Relaxed point defects in Hf4CN3 (R-3m)

Each is one defect in a periodic cell, named by the atoms that it adds and removes. Nearby atoms may have rearranged, and its site needn't be the most stable one. Unless it was free, the lattice is the bulk crystal's, which may come from another functional.

One interstitial N atom (C8Hf32N25), relaxed in r2SCAN with the lattice free:
65
Lattice="-12.9679 0 0 19.4519 5.6158 0.0041 -38.9038 -9.3674 -10.5873" pbc="T T T"
C -48.628 -9.359 -10.582
C -40.516 -6.564 -10.561
C -30.804 -6.564 -10.561
C -32.417 -3.754 -10.581
C -25.936 -3.754 -10.581
C -22.692 -3.758 -10.566
Hf -42.144 -7.485 -9.281
Hf -38.89 -7.494 -9.301
Hf -35.66 -7.494 -9.297
Hf -32.431 -7.494 -9.301
Hf -34.025 -4.698 -9.29
Hf -30.784 -4.68 -9.292
Hf -27.569 -4.68 -9.292
Hf -24.328 -4.698 -9.29
N -35.66 -5.611 -7.907
N -32.398 -5.622 -7.909
N -29.176 -5.606 -7.9
N -25.955 -5.622 -7.909
N -27.549 -2.83 -7.906
N -24.313 -2.821 -7.89
N -21.072 -2.821 -7.89
N -17.836 -2.83 -7.906
Hf -22.692 -3.759 -6.654
Hf -29.176 -3.729 -6.609
Hf -25.94 -3.738 -6.625
Hf -19.445 -3.738 -6.625
Hf -17.811 -0.968 -6.609
Hf -14.606 -0.968 -6.609
Hf -11.348 -0.936 -6.611
Hf -8.101 -0.936 -6.611
N -9.725 -1.563 -5.38
N -5.163 0.766 -5.4
N -1.318 0.766 -5.4
N -30.775 -4.678 -5.306
N -27.577 -4.678 -5.306
N -19.475 -1.893 -5.288
N -16.209 -1.868 -5.28
N -12.942 -1.893 -5.288
N -22.692 -3.78 -4.68
Hf -24.299 -2.823 -3.982
Hf -21.086 -2.823 -3.982
Hf -17.83 -2.807 -4.009
Hf -14.587 -2.807 -4.009
Hf -12.94 -0.008 -3.963
Hf -6.509 -0.008 -3.963
Hf -3.241 -0.028 -3.98
Hf -9.725 0.015 -3.949
N -17.82 -0.932 -2.705
N -14.597 -0.932 -2.705
N -11.341 -0.948 -2.709
N -8.108 -0.948 -2.709
N -6.478 1.876 -2.702
N -0.003 1.876 -2.702
N 3.243 1.883 -2.691
N -3.241 1.868 -2.378
Hf -8.11 0.943 -1.286
Hf -4.855 0.935 -1.286
Hf -1.626 0.935 -1.286
Hf 1.629 0.943 -1.286
Hf -0.009 3.736 -1.289
Hf 3.243 3.738 -1.288
Hf 6.495 3.736 -1.289
Hf 9.727 3.737 -1.286
C 1.622 2.811 -0.01
C 4.865 2.811 -0.01
